Relaxed surfaces of Fe13O15 (P-1)

Miller indices refer to the conventional cell with roughly a = 5.3 Å, b = 6.9 Å, c = 9.1 Å, alpha = 72.6°, beta = 74.1°, gamma = 83.7°. A slab's termination, or an adsorbate's site, needn't be the most stable one. Unless it was free, the lattice is the bulk crystal's, which may come from another functional.

A (102) slab with CO added as an adsorbate (1 C, 52 Fe and 61 O atoms), relaxed in r2SCAN+U with the first 38 atoms held:
114
Lattice="6.8345 0 0 2.8819 23.1539 0 0 0 21.1536" pbc="T T F"
O 3.552 1.26 5.935
O 4.993 12.834 5.936
Fe 5.399 0.696 6.065
O 2.998 6.453 6.127
Fe 6.841 12.271 6.066
O 4.44 18.028 6.122
Fe 4.825 5.843 6.26
Fe 6.267 17.419 6.257
O 0.449 0.176 6.363
O 1.89 11.751 6.363
O 6.656 5.237 6.503
Fe 3.995 11.233 6.508
O 8.098 16.814 6.502
Fe 5.436 22.813 6.506
Fe 1.914 4.95 6.638
Fe 3.358 16.522 6.636
O 6.148 10.457 6.825
O 7.588 22.036 6.822
O 3.437 9.313 7.014
Fe 1.413 9.959 7.023
O 4.878 20.889 7.009
Fe 2.854 21.538 7.021
O 4.168 4.082 7.126
O 5.61 15.658 7.124
O 1.42 3.063 7.317
O 2.862 14.639 7.314
Fe 3.304 2.377 7.496
Fe 6.363 3.561 7.517
Fe 5.399 8.831 7.492
Fe 4.747 13.952 7.494
Fe 7.805 15.138 7.514
Fe 6.839 20.41 7.488
Fe 2.859 7.576 7.739
Fe 4.299 19.153 7.733
O 5.512 1.83 7.885
O 7.731 8.156 7.857
O 6.953 13.407 7.883
O 9.172 19.734 7.852
O 6.249 18.575 8.149
Fe 0.74 1.066 8.175
O 4.808 7 8.154
Fe 2.183 12.647 8.168
Fe 6.957 6.31 8.39
Fe 8.396 17.883 8.393
O 2.857 0.671 8.518
O 4.303 12.243 8.516
O 2.205 5.799 8.7
Fe 6.144 11.382 8.74
O 3.643 17.375 8.694
Fe 7.582 22.957 8.742
Fe 3.965 4.957 8.922
Fe 5.403 16.529 8.919
O 6.017 4.602 9.141
O 8.098 10.833 9.067
O 7.455 16.167 9.142
O 9.537 22.41 9.066
O 5.751 9.374 9.519
O 7.188 20.943 9.514
O 3.667 3.138 9.589
O 5.098 14.714 9.577
Fe 7.799 9.015 9.736
Fe 9.24 20.591 9.731
Fe 5.622 2.589 9.913
Fe 7.048 14.138 9.918
O 2.725 8.175 9.958
O 4.162 19.744 9.956
O 0.629 1.722 10.136
O 2.075 13.302 10.12
Fe 4.808 7.668 10.269
Fe 6.246 19.229 10.265
Fe 2.747 1.326 10.479
O 6.956 6.973 10.506
Fe 4.192 12.911 10.474
O 8.384 18.531 10.506
O 4.808 0.561 10.77
O 4.035 5.816 10.8
O 6.264 12.171 10.763
O 5.472 17.381 10.8
Fe 2.072 6.395 10.916
Fe 3.501 17.964 10.912
Fe 5.42 10.427 11.145
Fe 1.646 11.596 11.147
Fe 6.839 21.982 11.138
Fe 0.182 0.015 11.159
Fe 6.363 5.14 11.166
Fe 7.785 16.681 11.167
O 3.523 10.904 11.334
O 4.947 22.481 11.338
O 7.589 9.904 11.53
O 9.033 21.463 11.527
Fe 3.516 4.011 11.633
O 1.492 4.661 11.643
Fe 4.959 15.583 11.633
O 2.915 16.237 11.632
O 5.616 3.513 11.832
O 7.033 15.037 11.85
Fe 3.03 9.019 12.016
Fe 4.453 20.593 12.013
Fe 0.933 2.736 12.146
Fe 2.386 14.314 12.128
O 6.545 20.307 12.149
O 5.115 8.741 12.158
O 3.038 2.219 12.29
O 4.457 13.808 12.274
Fe 6.943 8.133 12.395
Fe 8.376 19.698 12.388
O 1.935 7.524 12.527
O 3.368 19.089 12.525
Fe 4.922 1.697 12.587
O 6.77 1.134 12.718
O 8.262 12.713 12.705
Fe 6.351 13.208 12.652
C 5.917 11.774 14.086
O 5.887 11.153 15.032

A (102) slab with CO added as an adsorbate (1 C, 52 Fe and 61 O atoms), relaxed in r2SCAN+U with the first 38 atoms held:
114
Lattice="6.8345 0 0 2.8819 23.1539 0 0 0 21.1536" pbc="T T F"
O 3.552 1.26 5.935
O 4.993 12.834 5.936
Fe 5.399 0.696 6.065
O 2.998 6.453 6.127
Fe 6.841 12.271 6.066
O 4.44 18.028 6.122
Fe 4.825 5.843 6.26
Fe 6.267 17.419 6.257
O 0.449 0.176 6.363
O 1.89 11.751 6.363
O 6.656 5.237 6.503
Fe 3.995 11.233 6.508
O 8.098 16.814 6.502
Fe 5.436 22.813 6.506
Fe 1.914 4.95 6.638
Fe 3.358 16.522 6.636
O 6.148 10.457 6.825
O 7.588 22.036 6.822
O 3.437 9.313 7.014
Fe 1.413 9.959 7.023
O 4.878 20.889 7.009
Fe 2.854 21.538 7.021
O 4.168 4.082 7.126
O 5.61 15.658 7.124
O 1.42 3.063 7.317
O 2.862 14.639 7.314
Fe 3.304 2.377 7.496
Fe 6.363 3.561 7.517
Fe 5.399 8.831 7.492
Fe 4.747 13.952 7.494
Fe 7.805 15.138 7.514
Fe 6.839 20.41 7.488
Fe 2.859 7.576 7.739
Fe 4.299 19.153 7.733
O 5.512 1.83 7.885
O 7.731 8.156 7.857
O 6.953 13.407 7.883
O 9.172 19.734 7.852
O 4.81 6.997 8.15
O 6.249 18.576 8.149
Fe 0.74 1.065 8.174
Fe 2.18 12.64 8.179
Fe 6.957 6.308 8.385
Fe 8.398 17.887 8.386
O 2.858 0.671 8.518
O 4.299 12.248 8.519
O 2.211 5.794 8.701
Fe 6.14 11.381 8.743
O 3.646 17.374 8.695
Fe 7.584 22.958 8.743
Fe 3.977 4.957 8.918
Fe 5.405 16.529 8.921
O 6.032 4.602 9.15
O 8.092 10.825 9.081
O 7.458 16.174 9.139
O 9.539 22.41 9.066
O 5.74 9.384 9.51
O 7.191 20.944 9.513
O 3.676 3.138 9.586
O 5.109 14.71 9.589
Fe 7.793 9.001 9.737
Fe 9.242 20.591 9.731
Fe 5.633 2.598 9.912
O 2.732 8.168 9.94
Fe 7.063 14.164 9.914
O 4.166 19.747 9.954
O 0.633 1.724 10.134
O 2.063 13.29 10.139
Fe 4.788 7.683 10.251
Fe 6.247 19.236 10.263
Fe 2.753 1.323 10.478
O 6.959 7.002 10.475
Fe 4.18 12.894 10.481
O 8.393 18.543 10.501
O 4.814 0.563 10.77
O 4.045 5.809 10.797
O 6.249 12.12 10.783
O 5.473 17.387 10.798
Fe 2.072 6.378 10.891
Fe 3.509 17.966 10.911
Fe 6.845 21.984 11.138
Fe 0.187 0.018 11.158
Fe 6.313 5.193 11.198
Fe 5.394 10.396 11.151
Fe 1.6 11.576 11.159
Fe 7.804 16.71 11.165
O 3.496 10.909 11.334
O 4.951 22.484 11.334
O 7.588 9.841 11.547
O 9.04 21.465 11.529
Fe 3.509 4.001 11.624
O 1.498 4.653 11.628
Fe 4.953 15.583 11.631
O 2.931 16.23 11.639
O 5.621 3.521 11.83
O 7.055 15.085 11.836
Fe 2.992 9.029 12.005
Fe 4.45 20.598 12.012
Fe 0.93 2.748 12.13
O 5.086 8.733 12.147
Fe 2.369 14.302 12.144
O 6.548 20.309 12.148
O 3.043 2.213 12.289
O 4.474 13.79 12.287
Fe 6.905 8.03 12.422
Fe 8.376 19.699 12.394
O 1.953 7.5 12.504
O 3.369 19.091 12.525
Fe 4.928 1.7 12.586
Fe 6.358 13.272 12.589
O 6.776 1.141 12.714
O 8.204 12.699 12.718
C 6.3 6.317 13.573
O 6.084 5.765 14.538

A (102) slab with CO added as an adsorbate (1 C, 52 Fe and 61 O atoms), relaxed in r2SCAN+U with the first 38 atoms held:
114
Lattice="6.8345 0 0 2.8819 23.1539 0 0 0 21.1536" pbc="T T F"
O 3.552 1.26 5.935
O 4.993 12.834 5.936
Fe 5.399 0.696 6.065
O 2.998 6.453 6.127
Fe 6.841 12.271 6.066
O 4.44 18.028 6.122
Fe 4.825 5.843 6.26
Fe 6.267 17.419 6.257
O 0.449 0.176 6.363
O 1.89 11.751 6.363
O 6.656 5.237 6.503
Fe 3.995 11.233 6.508
O 8.098 16.814 6.502
Fe 5.436 22.813 6.506
Fe 1.914 4.95 6.638
Fe 3.358 16.522 6.636
O 6.148 10.457 6.825
O 7.588 22.036 6.822
O 3.437 9.313 7.014
Fe 1.413 9.959 7.023
O 4.878 20.889 7.009
Fe 2.854 21.538 7.021
O 4.168 4.082 7.126
O 5.61 15.658 7.124
O 1.42 3.063 7.317
O 2.862 14.639 7.314
Fe 3.304 2.377 7.496
Fe 6.363 3.561 7.517
Fe 5.399 8.831 7.492
Fe 4.747 13.952 7.494
Fe 7.805 15.138 7.514
Fe 6.839 20.41 7.488
Fe 2.859 7.576 7.739
Fe 4.299 19.153 7.733
O 5.512 1.83 7.885
O 7.731 8.156 7.857
O 6.953 13.407 7.883
O 9.172 19.734 7.852
O 6.249 18.575 8.149
Fe 0.74 1.065 8.175
O 4.808 7 8.154
Fe 2.183 12.646 8.169
Fe 6.957 6.31 8.39
Fe 8.397 17.883 8.393
O 2.857 0.671 8.518
O 4.303 12.243 8.517
O 2.205 5.799 8.699
Fe 6.145 11.383 8.743
O 3.644 17.374 8.693
Fe 7.582 22.957 8.742
Fe 3.965 4.957 8.922
Fe 5.402 16.529 8.92
O 6.017 4.602 9.141
O 8.099 10.833 9.066
O 7.454 16.167 9.141
O 9.537 22.41 9.066
O 5.751 9.374 9.519
O 7.187 20.943 9.514
O 3.668 3.138 9.589
O 5.098 14.713 9.578
Fe 7.8 9.015 9.736
Fe 9.24 20.591 9.731
Fe 5.622 2.589 9.913
Fe 7.047 14.138 9.92
O 2.725 8.174 9.958
O 4.162 19.744 9.956
O 0.629 1.721 10.137
O 2.073 13.301 10.121
Fe 4.809 7.667 10.27
Fe 6.246 19.23 10.265
Fe 2.747 1.326 10.479
O 6.957 6.973 10.506
Fe 4.19 12.912 10.472
O 8.383 18.53 10.507
O 4.808 0.56 10.771
O 4.035 5.816 10.8
O 6.262 12.169 10.766
O 5.472 17.382 10.8
Fe 2.072 6.395 10.916
Fe 3.5 17.965 10.912
Fe 5.42 10.425 11.146
Fe 1.646 11.596 11.149
Fe 6.838 21.982 11.138
Fe 0.182 0.015 11.16
Fe 6.364 5.139 11.166
Fe 7.783 16.679 11.168
O 3.523 10.907 11.338
O 4.947 22.481 11.338
O 7.593 9.901 11.531
O 9.034 21.462 11.528
Fe 3.516 4.011 11.633
O 1.493 4.66 11.644
Fe 4.957 15.585 11.633
O 2.913 16.238 11.632
O 5.616 3.513 11.833
O 7.032 15.039 11.852
Fe 3.029 9.02 12.016
Fe 4.452 20.593 12.014
Fe 0.934 2.735 12.146
Fe 2.384 14.315 12.127
O 6.545 20.307 12.15
O 5.116 8.742 12.16
O 3.038 2.218 12.29
O 4.455 13.811 12.271
Fe 6.944 8.133 12.395
Fe 8.376 19.697 12.388
O 1.936 7.523 12.528
O 3.368 19.089 12.525
Fe 4.922 1.697 12.587
O 6.77 1.134 12.718
O 8.258 12.716 12.704
Fe 6.352 13.207 12.658
C 5.738 11.832 14.082
O 5.468 11.27 15.026

A (102) slab with CO added as an adsorbate (1 C, 52 Fe and 61 O atoms), relaxed in r2SCAN+U with the first 38 atoms held:
114
Lattice="6.8345 0 0 2.8819 23.1539 0 0 0 21.1536" pbc="T T F"
O 3.552 1.26 5.935
O 4.993 12.834 5.936
Fe 5.399 0.696 6.065
O 2.998 6.453 6.127
Fe 6.841 12.271 6.066
O 4.44 18.028 6.122
Fe 4.825 5.843 6.26
Fe 6.267 17.419 6.257
O 0.449 0.176 6.363
O 1.89 11.751 6.363
O 6.656 5.237 6.503
Fe 3.995 11.233 6.508
O 8.098 16.814 6.502
Fe 5.436 22.813 6.506
Fe 1.914 4.95 6.638
Fe 3.358 16.522 6.636
O 6.148 10.457 6.825
O 7.588 22.036 6.822
O 3.437 9.313 7.014
Fe 1.413 9.959 7.023
O 4.878 20.889 7.009
Fe 2.854 21.538 7.021
O 4.168 4.082 7.126
O 5.61 15.658 7.124
O 1.42 3.063 7.317
O 2.862 14.639 7.314
Fe 3.304 2.377 7.496
Fe 6.363 3.561 7.517
Fe 5.399 8.831 7.492
Fe 4.747 13.952 7.494
Fe 7.805 15.138 7.514
Fe 6.839 20.41 7.488
Fe 2.859 7.576 7.739
Fe 4.299 19.153 7.733
O 5.512 1.83 7.885
O 7.731 8.156 7.857
O 6.953 13.407 7.883
O 9.172 19.734 7.852
O 4.808 6.997 8.148
O 6.248 18.576 8.149
Fe 0.74 1.065 8.171
Fe 2.179 12.638 8.179
Fe 6.951 6.301 8.391
Fe 8.398 17.886 8.387
O 2.858 0.669 8.516
O 4.295 12.248 8.52
O 2.213 5.795 8.704
Fe 6.138 11.383 8.745
O 3.644 17.373 8.693
Fe 7.584 22.96 8.741
Fe 3.988 4.956 8.919
Fe 5.403 16.53 8.921
O 8.091 10.824 9.082
O 7.457 16.174 9.139
O 9.538 22.409 9.065
O 6.037 4.603 9.167
O 5.737 9.393 9.509
O 7.188 20.946 9.513
O 3.677 3.135 9.581
O 5.108 14.71 9.587
Fe 7.785 9 9.734
Fe 9.24 20.592 9.732
Fe 5.638 2.614 9.904
O 2.727 8.166 9.939
Fe 7.06 14.163 9.915
O 4.164 19.746 9.956
O 0.628 1.722 10.129
O 2.062 13.287 10.141
Fe 4.764 7.703 10.232
Fe 6.244 19.236 10.264
O 6.936 7.01 10.45
Fe 2.746 1.318 10.475
Fe 4.18 12.893 10.482
O 8.393 18.543 10.502
O 4.81 0.561 10.769
O 4.029 5.806 10.798
O 6.247 12.12 10.787
O 5.469 17.386 10.797
Fe 2.047 6.357 10.858
Fe 3.507 17.967 10.916
Fe 6.835 21.986 11.136
Fe 0.176 0.021 11.159
Fe 5.388 10.396 11.154
Fe 1.599 11.575 11.162
Fe 7.802 16.709 11.164
Fe 6.232 5.255 11.288
O 3.492 10.889 11.347
O 4.944 22.483 11.336
O 9.037 21.464 11.529
Fe 3.476 3.993 11.609
O 1.47 4.644 11.585
O 7.584 9.844 11.551
Fe 4.95 15.581 11.63
O 2.929 16.229 11.641
O 5.602 3.53 11.818
O 7.052 15.085 11.834
Fe 2.972 9.013 12.004
Fe 4.45 20.598 12.014
Fe 0.911 2.76 12.111
O 5.088 8.712 12.137
Fe 2.368 14.303 12.146
O 6.545 20.31 12.148
O 3.03 2.207 12.283
O 4.472 13.787 12.288
Fe 6.897 8.028 12.38
Fe 8.375 19.703 12.392
O 1.914 7.481 12.487
O 3.368 19.092 12.527
Fe 4.915 1.705 12.581
Fe 6.357 13.272 12.592
O 6.764 1.153 12.708
O 8.203 12.701 12.719
C 6.177 6.169 13.341
O 5.894 5.802 14.381

A (102) slab (52 Fe and 60 O atoms), relaxed in r2SCAN+U with the first 38 atoms held:
112
Lattice="6.8345 0 0 2.8819 23.1539 0 0 0 21.1536" pbc="T T F"
O 3.552 1.26 5.935
O 4.993 12.834 5.936
Fe 5.399 0.696 6.065
O 2.998 6.453 6.127
Fe 6.841 12.271 6.066
O 4.44 18.028 6.122
Fe 4.825 5.843 6.26
Fe 6.267 17.419 6.257
O 0.449 0.176 6.363
O 1.89 11.751 6.363
O 6.656 5.237 6.503
Fe 3.995 11.233 6.508
O 8.098 16.814 6.502
Fe 5.436 22.813 6.506
Fe 1.914 4.95 6.638
Fe 3.358 16.522 6.636
O 6.148 10.457 6.825
O 7.588 22.036 6.822
O 3.437 9.313 7.014
Fe 1.413 9.959 7.023
O 4.878 20.889 7.009
Fe 2.854 21.538 7.021
O 4.168 4.082 7.126
O 5.61 15.658 7.124
O 1.42 3.063 7.317
O 2.862 14.639 7.314
Fe 3.304 2.377 7.496
Fe 6.363 3.561 7.517
Fe 5.399 8.831 7.492
Fe 4.747 13.952 7.494
Fe 7.805 15.138 7.514
Fe 6.839 20.41 7.488
Fe 2.859 7.576 7.739
Fe 4.299 19.153 7.733
O 5.512 1.83 7.885
O 7.731 8.156 7.857
O 6.953 13.407 7.883
O 9.172 19.734 7.852
O 6.248 18.575 8.149
Fe 0.74 1.066 8.175
O 4.808 6.999 8.153
Fe 2.181 12.642 8.175
Fe 6.957 6.309 8.39
Fe 8.399 17.886 8.385
O 2.857 0.671 8.518
O 4.299 12.247 8.519
O 2.204 5.798 8.698
Fe 6.141 11.38 8.744
O 3.645 17.375 8.694
Fe 7.582 22.958 8.741
Fe 3.963 4.956 8.922
Fe 5.405 16.534 8.918
O 6.016 4.6 9.141
O 8.096 10.833 9.067
O 7.458 16.177 9.138
O 9.536 22.409 9.066
O 5.746 9.369 9.516
O 7.187 20.945 9.514
O 3.666 3.138 9.589
O 5.109 14.716 9.587
Fe 7.799 9.014 9.735
Fe 9.24 20.591 9.732
Fe 5.621 2.588 9.914
Fe 7.064 14.169 9.912
O 2.724 8.172 9.96
O 4.163 19.748 9.957
O 0.63 1.721 10.137
O 2.07 13.301 10.136
Fe 4.805 7.661 10.268
Fe 6.246 19.237 10.264
Fe 2.747 1.328 10.479
O 6.954 6.97 10.505
Fe 4.188 12.904 10.478
O 8.397 18.548 10.502
O 4.808 0.563 10.77
O 4.032 5.813 10.801
O 6.25 12.14 10.769
O 5.472 17.39 10.798
Fe 2.069 6.393 10.918
Fe 3.51 17.97 10.916
Fe 5.399 10.41 11.14
Fe 6.837 21.985 11.137
Fe 0.182 0.016 11.16
Fe 6.361 5.137 11.166
Fe 1.624 11.595 11.159
Fe 7.803 16.716 11.164
O 3.507 10.907 11.34
O 4.946 22.48 11.341
O 7.593 9.89 11.53
O 9.034 21.464 11.527
Fe 3.514 4.01 11.634
O 1.49 4.658 11.644
Fe 4.956 15.586 11.631
O 2.935 16.235 11.641
O 5.614 3.511 11.833
O 7.057 15.09 11.833
Fe 3.014 9.021 12.02
Fe 4.454 20.596 12.018
Fe 0.932 2.735 12.148
Fe 2.373 14.314 12.146
O 5.106 8.735 12.154
O 6.546 20.309 12.151
O 3.037 2.217 12.292
O 4.479 13.794 12.29
Fe 6.937 8.128 12.397
Fe 8.377 19.704 12.395
O 1.929 7.517 12.53
O 3.369 19.093 12.529
Fe 4.921 1.696 12.589
Fe 6.363 13.274 12.588
O 6.769 1.133 12.719
O 8.211 12.712 12.719

A (102) slab with H2O added as an adsorbate (52 Fe, 2 H and 61 O atoms), relaxed in r2SCAN+U with the first 38 atoms held:
115
Lattice="6.8345 0 0 2.8819 23.1539 0 0 0 21.1536" pbc="T T F"
O 3.552 1.26 5.935
O 4.993 12.834 5.936
Fe 5.399 0.696 6.065
O 2.998 6.453 6.127
Fe 6.841 12.271 6.066
O 4.44 18.028 6.122
Fe 4.825 5.843 6.26
Fe 6.267 17.419 6.257
O 0.449 0.176 6.363
O 1.89 11.751 6.363
O 6.656 5.237 6.503
Fe 3.995 11.233 6.508
O 8.098 16.814 6.502
Fe 5.436 22.813 6.506
Fe 1.914 4.95 6.638
Fe 3.358 16.522 6.636
O 6.148 10.457 6.825
O 7.588 22.036 6.822
O 3.437 9.313 7.014
Fe 1.413 9.959 7.023
O 4.878 20.889 7.009
Fe 2.854 21.538 7.021
O 4.168 4.082 7.126
O 5.61 15.658 7.124
O 1.42 3.063 7.317
O 2.862 14.639 7.314
Fe 3.304 2.377 7.496
Fe 6.363 3.561 7.517
Fe 5.399 8.831 7.492
Fe 4.747 13.952 7.494
Fe 7.805 15.138 7.514
Fe 6.839 20.41 7.488
Fe 2.859 7.576 7.739
Fe 4.299 19.153 7.733
O 5.512 1.83 7.885
O 7.731 8.156 7.857
O 6.953 13.407 7.883
O 9.172 19.734 7.852
O 4.81 7.002 8.148
O 6.249 18.578 8.147
Fe 0.74 1.065 8.175
Fe 2.182 12.644 8.17
Fe 6.957 6.309 8.385
Fe 8.399 17.887 8.384
O 2.857 0.669 8.517
O 4.3 12.244 8.517
O 2.204 5.794 8.7
O 3.647 17.378 8.695
Fe 7.583 22.957 8.742
Fe 6.135 11.373 8.755
Fe 3.966 4.95 8.922
Fe 5.408 16.536 8.917
O 6.017 4.597 9.139
O 8.102 10.83 9.068
O 7.456 16.182 9.136
O 9.537 22.409 9.067
O 5.752 9.383 9.541
O 7.187 20.945 9.513
O 3.667 3.132 9.588
O 5.107 14.72 9.579
Fe 7.788 9.019 9.734
Fe 9.241 20.588 9.732
Fe 5.621 2.583 9.914
Fe 7.062 14.158 9.911
O 2.717 8.169 9.951
O 4.166 19.752 9.956
O 0.63 1.72 10.137
O 2.079 13.302 10.124
Fe 4.809 7.66 10.257
Fe 6.249 19.238 10.262
Fe 2.748 1.322 10.479
O 6.957 6.953 10.495
Fe 4.199 12.923 10.466
O 8.398 18.552 10.498
O 6.276 12.166 10.744
O 4.81 0.562 10.77
O 4.032 5.808 10.794
O 5.476 17.394 10.796
Fe 2.07 6.377 10.897
Fe 3.515 17.971 10.91
Fe 1.629 11.599 11.149
Fe 6.843 21.984 11.138
Fe 0.185 0.013 11.158
Fe 6.362 5.127 11.164
Fe 5.443 10.424 11.216
Fe 7.802 16.716 11.159
O 4.95 22.48 11.34
O 3.505 10.899 11.368
O 7.582 9.892 11.545
O 9.033 21.464 11.528
Fe 3.515 4.004 11.633
O 1.493 4.648 11.639
Fe 4.968 15.585 11.627
O 2.93 16.246 11.631
O 5.614 3.506 11.836
O 7.058 15.085 11.826
Fe 3.019 8.993 11.98
Fe 4.457 20.595 12.015
Fe 0.935 2.728 12.146
Fe 2.38 14.329 12.121
O 5.101 8.68 12.157
O 6.549 20.308 12.151
O 3.039 2.211 12.294
O 4.465 13.808 12.276
Fe 6.936 8.094 12.364
Fe 8.38 19.7 12.392
O 1.93 7.502 12.518
O 3.372 19.093 12.529
Fe 4.923 1.691 12.59
Fe 6.39 13.253 12.628
O 6.771 1.128 12.721
O 8.274 12.71 12.723
H 4.367 11.613 13.318
O 5.314 11.412 13.44
H 5.41 10.823 14.195

A (102) slab with H2O added as an adsorbate (52 Fe, 2 H and 61 O atoms), relaxed in r2SCAN+U with the first 38 atoms held:
115
Lattice="6.8345 0 0 2.8819 23.1539 0 0 0 21.1536" pbc="T T F"
O 3.552 1.26 5.935
O 4.993 12.834 5.936
Fe 5.399 0.696 6.065
O 2.998 6.453 6.127
Fe 6.841 12.271 6.066
O 4.44 18.028 6.122
Fe 4.825 5.843 6.26
Fe 6.267 17.419 6.257
O 0.449 0.176 6.363
O 1.89 11.751 6.363
O 6.656 5.237 6.503
Fe 3.995 11.233 6.508
O 8.098 16.814 6.502
Fe 5.436 22.813 6.506
Fe 1.914 4.95 6.638
Fe 3.358 16.522 6.636
O 6.148 10.457 6.825
O 7.588 22.036 6.822
O 3.437 9.313 7.014
Fe 1.413 9.959 7.023
O 4.878 20.889 7.009
Fe 2.854 21.538 7.021
O 4.168 4.082 7.126
O 5.61 15.658 7.124
O 1.42 3.063 7.317
O 2.862 14.639 7.314
Fe 3.304 2.377 7.496
Fe 6.363 3.561 7.517
Fe 5.399 8.831 7.492
Fe 4.747 13.952 7.494
Fe 7.805 15.138 7.514
Fe 6.839 20.41 7.488
Fe 2.859 7.576 7.739
Fe 4.299 19.153 7.733
O 5.512 1.83 7.885
O 7.731 8.156 7.857
O 6.953 13.407 7.883
O 9.172 19.734 7.852
O 6.248 18.577 8.148
Fe 0.738 1.067 8.175
O 4.809 6.996 8.155
Fe 2.183 12.641 8.176
Fe 6.953 6.31 8.394
Fe 8.398 17.887 8.384
O 2.854 0.67 8.516
O 4.3 12.251 8.518
O 2.203 5.793 8.708
Fe 6.147 11.387 8.741
O 3.646 17.376 8.695
Fe 7.582 22.957 8.74
Fe 3.972 4.955 8.921
Fe 5.405 16.531 8.919
O 6.027 4.594 9.148
O 8.1 10.833 9.07
O 7.458 16.179 9.138
O 9.537 22.409 9.068
O 5.752 9.388 9.513
O 7.186 20.945 9.512
O 3.664 3.137 9.591
O 5.11 14.715 9.589
Fe 7.795 9.013 9.743
Fe 9.239 20.589 9.732
Fe 5.619 2.592 9.913
O 2.737 8.173 9.93
Fe 7.064 14.166 9.912
O 4.164 19.748 9.957
O 0.625 1.723 10.14
O 2.071 13.303 10.136
Fe 4.79 7.7 10.256
Fe 6.245 19.235 10.263
Fe 2.742 1.317 10.475
O 6.953 6.99 10.497
Fe 4.191 12.902 10.48
O 8.395 18.548 10.499
O 4.804 0.554 10.766
O 4.024 5.802 10.792
O 6.259 12.141 10.777
O 5.473 17.39 10.797
Fe 2.065 6.403 10.883
Fe 3.51 17.968 10.912
Fe 6.835 21.979 11.138
Fe 0.178 0.012 11.159
Fe 6.217 5.209 11.201
Fe 5.413 10.409 11.151
Fe 1.623 11.594 11.159
Fe 7.805 16.714 11.162
O 3.515 10.92 11.332
O 4.942 22.476 11.338
O 7.611 9.878 11.535
O 9.032 21.46 11.529
Fe 3.46 3.995 11.64
Fe 4.957 15.587 11.631
O 2.933 16.235 11.638
O 5.584 3.495 11.838
O 1.483 4.688 11.757
O 7.058 15.091 11.832
Fe 3.024 9.039 12.003
Fe 4.45 20.592 12.015
Fe 0.898 2.741 12.128
Fe 2.377 14.311 12.143
O 5.109 8.751 12.154
O 6.544 20.306 12.152
O 3.015 2.192 12.292
O 4.482 13.796 12.292
Fe 6.944 8.097 12.442
Fe 8.375 19.698 12.393
O 1.992 7.509 12.498
O 3.367 19.089 12.528
Fe 4.903 1.681 12.578
Fe 6.367 13.277 12.59
O 6.756 1.13 12.72
O 8.215 12.713 12.722
H 7.494 5.557 13.17
O 6.627 6.006 13.336
H 6.152 5.523 14.018

A (102) slab with H2O added as an adsorbate (52 Fe, 2 H and 61 O atoms), relaxed in r2SCAN+U with the first 38 atoms held:
115
Lattice="6.8345 0 0 2.8819 23.1539 0 0 0 21.1536" pbc="T T F"
O 3.552 1.26 5.935
O 4.993 12.834 5.936
Fe 5.399 0.696 6.065
O 2.998 6.453 6.127
Fe 6.841 12.271 6.066
O 4.44 18.028 6.122
Fe 4.825 5.843 6.26
Fe 6.267 17.419 6.257
O 0.449 0.176 6.363
O 1.89 11.751 6.363
O 6.656 5.237 6.503
Fe 3.995 11.233 6.508
O 8.098 16.814 6.502
Fe 5.436 22.813 6.506
Fe 1.914 4.95 6.638
Fe 3.358 16.522 6.636
O 6.148 10.457 6.825
O 7.588 22.036 6.822
O 3.437 9.313 7.014
Fe 1.413 9.959 7.023
O 4.878 20.889 7.009
Fe 2.854 21.538 7.021
O 4.168 4.082 7.126
O 5.61 15.658 7.124
O 1.42 3.063 7.317
O 2.862 14.639 7.314
Fe 3.304 2.377 7.496
Fe 6.363 3.561 7.517
Fe 5.399 8.831 7.492
Fe 4.747 13.952 7.494
Fe 7.805 15.138 7.514
Fe 6.839 20.41 7.488
Fe 2.859 7.576 7.739
Fe 4.299 19.153 7.733
O 5.512 1.83 7.885
O 7.731 8.156 7.857
O 6.953 13.407 7.883
O 9.172 19.734 7.852
Fe 0.741 1.071 8.174
O 4.811 6.998 8.156
Fe 2.188 12.659 8.154
O 6.248 18.572 8.152
Fe 6.96 6.305 8.395
Fe 8.4 17.888 8.39
O 2.859 0.668 8.52
O 4.298 12.255 8.512
O 2.197 5.777 8.672
Fe 6.143 11.371 8.732
O 3.647 17.371 8.696
Fe 7.584 22.961 8.742
Fe 3.954 4.968 8.919
Fe 5.407 16.536 8.92
O 6.014 4.602 9.142
O 8.102 10.828 9.071
O 7.46 16.173 9.141
O 9.54 22.41 9.063
O 5.742 9.37 9.514
O 7.196 20.939 9.515
O 3.668 3.139 9.588
O 5.107 14.716 9.593
Fe 9.248 20.599 9.731
Fe 7.809 8.969 9.752
Fe 5.622 2.603 9.911
O 2.725 8.132 9.913
Fe 7.057 14.166 9.9
O 4.168 19.739 9.957
O 0.63 1.725 10.136
O 2.07 13.318 10.125
Fe 4.766 7.69 10.292
Fe 6.251 19.23 10.268
Fe 2.748 1.334 10.478
O 6.959 6.999 10.513
Fe 4.203 12.903 10.473
O 8.397 18.521 10.513
O 4.813 0.557 10.773
O 4.036 5.822 10.809
O 6.263 12.141 10.755
O 5.481 17.374 10.806
Fe 3.515 17.96 10.92
Fe 2.084 6.44 10.965
Fe 1.632 11.561 11.03
Fe 5.383 10.409 11.121
Fe 6.836 21.986 11.137
Fe 0.181 0.026 11.164
Fe 6.365 5.158 11.161
Fe 7.811 16.693 11.168
O 3.511 10.946 11.27
O 4.948 22.483 11.34
O 7.591 9.892 11.523
O 9.05 21.461 11.53
Fe 3.508 4.02 11.624
Fe 4.971 15.569 11.639
O 2.946 16.21 11.643
O 1.489 4.682 11.656
O 5.619 3.525 11.829
O 7.091 15.048 11.843
Fe 4.451 20.599 12.012
Fe 0.929 2.755 12.143
Fe 2.397 14.282 12.124
O 6.55 20.305 12.146
O 5.075 8.773 12.176
O 3.037 2.225 12.286
Fe 2.967 9.168 12.309
O 4.512 13.771 12.307
Fe 6.914 8.151 12.409
Fe 8.382 19.701 12.385
O 3.376 19.085 12.527
Fe 4.922 1.713 12.581
O 1.912 7.551 12.553
Fe 6.407 13.233 12.568
O 6.77 1.146 12.719
O 8.262 12.622 12.731
H 2.076 11.324 13.628
O 2.426 10.45 13.978
H 3.086 10.663 14.642
